Relaxed surfaces of Mo2GaC (P63/mmc)

Miller indices refer to the conventional cell with roughly a = 3.0 Å, c = 13.1 Å. A slab's termination, or an adsorbate's site, needn't be the most stable one. Unless it was free, the lattice is the bulk crystal's, which may come from another functional.

A (0001) slab with Ga beyond the crystal's formula (C2Ga3Mo4), relaxed in r2SCAN:
9
Lattice="3.0564 0 0 -1.5282 2.6469 0 0 0 27.6696" pbc="T T F"
Ga 1.528 0.882 7.26
Mo 0 1.765 9.401
C 0 0 10.558
Mo 1.528 0.882 11.727
Ga 0 1.765 13.835
Mo 1.528 0.882 15.943
C 0 0 17.112
Mo 0 1.765 18.269
Ga 1.528 0.882 20.41

A (0001) slab with Ga4Mo4 beyond the crystal's formula (C4Ga8Mo12), relaxed in r2SCAN:
24
Lattice="3.0564 0 0 0 5.2938 0 0 0 34.2143" pbc="T T F"
Ga 0 1.861 7.42
Ga 1.528 4.082 7.567
Mo 1.528 0.881 9.438
Mo 0 3.428 9.751
C 0 0.031 10.643
Mo 0 1.834 11.673
Mo 1.528 4.368 11.792
Ga 1.528 0.928 13.824
Ga 0 3.505 13.861
Mo 0 1.768 15.947
Mo 1.528 4.408 15.931
C 1.528 2.656 17.111
C 0 5.284 17.103
Mo 1.528 0.879 18.267
Mo 0 3.533 18.284
Ga 0 1.719 20.39
Ga 1.528 4.436 20.353
Mo 0 3.573 22.423
Mo 1.528 0.813 22.541
C 1.528 2.616 23.571
Mo 1.528 4.512 24.464
Mo 0 1.766 24.776
Ga 0 3.858 26.648
Ga 1.528 0.786 26.794
